Relaxed structures: Fm-3m Rh(110) on Fd-3m TiW(110) [bcc (110)]

3 cells of Rh(110) on 1 of TiW(110), with [1-1-2] along [1-10]; the film is strained by −3.5% and −3.5% in the plane and +3.1% along its normal. The learned potential PET-MAD placed the film on the substrate, for up to three pairs of terminations. DFT then relaxed up to 6 Å on each side of the interface, with the rest of the substrate held and the rest of the film rigid, and the same atoms of each slab alone.

The interface (Rh27Ti12W12), relaxed in r2SCAN+rVV10:
51
Lattice="4.4839 0 0 0 6.3411 0 0 0 38.4" pbc="T T F"
Ti 2.243 3.147 7.159
Ti 0.001 4.777 7.161
W 2.243 0.003 7.34
W 0 1.574 7.345
Ti 2.241 1.586 9.442
W 4.483 3.178 9.402
W 2.242 4.745 9.402
Ti 4.483 6.337 9.444
W 2.242 0 11.663
W 0 1.585 11.663
Ti 2.242 3.171 11.663
Ti 0 4.756 11.663
Ti 0.004 0.015 13.902
Ti 2.24 1.574 13.902
W 0.001 3.17 13.882
W 2.244 4.761 13.881
W 2.257 0.032 16.14
W 4.476 1.563 16.141
Ti 2.233 3.128 16.104
Ti 0.016 4.808 16.104
W 4.414 3.23 18.195
W 2.322 4.71 18.194
Ti 2.159 1.713 18.703
Ti 0.095 6.228 18.7
Rh 4.162 1.84 20.306
Rh 2.58 6.099 20.306
Rh 1.129 3.97 20.35
Rh 1.9 1.859 21.689
Rh 3.371 3.97 21.721
Rh 0.358 6.081 21.69
Rh 4.126 1.856 23.08
Rh 1.13 3.97 23.094
Rh 2.616 6.085 23.08
Rh 1.88 1.853 24.463
Rh 3.371 3.971 24.47
Rh 0.379 6.088 24.463
Rh 4.119 1.857 25.856
Rh 1.13 3.97 25.856
Rh 2.624 6.084 25.856
Rh 1.877 1.857 27.189
Rh 3.371 3.97 27.189
Rh 0.382 6.084 27.189
Rh 4.119 1.857 28.584
Rh 1.13 3.971 28.584
Rh 2.625 6.085 28.584
Rh 1.877 1.855 29.979
Rh 3.372 3.969 29.979
Rh 0.383 6.082 29.979
Rh 4.121 1.855 31.254
Rh 1.132 3.968 31.254
Rh 2.626 6.082 31.254

The strained slab of Fm-3m Rh(110) alone (Rh27), relaxed in r2SCAN+rVV10:
27
Lattice="4.4839 0 0 0 6.3411 0 0 0 24" pbc="T T F"
Rh 4.126 1.859 6.591
Rh 1.136 3.973 6.591
Rh 2.631 6.087 6.591
Rh 1.882 1.86 7.869
Rh 3.376 3.974 7.869
Rh 0.387 6.087 7.869
Rh 4.123 1.862 9.26
Rh 1.134 3.975 9.26
Rh 2.629 6.089 9.26
Rh 1.881 1.861 10.655
Rh 3.376 3.975 10.655
Rh 0.387 6.089 10.655
Rh 4.123 1.862 12.011
Rh 1.134 3.975 12.011
Rh 2.629 6.089 12.011
Rh 1.881 1.861 13.344
Rh 3.376 3.975 13.344
Rh 0.387 6.089 13.344
Rh 4.124 1.862 14.739
Rh 1.134 3.976 14.739
Rh 2.629 6.089 14.739
Rh 1.882 1.86 16.134
Rh 3.376 3.974 16.134
Rh 0.387 6.087 16.134
Rh 4.125 1.859 17.409
Rh 1.136 3.973 17.409
Rh 2.631 6.087 17.409
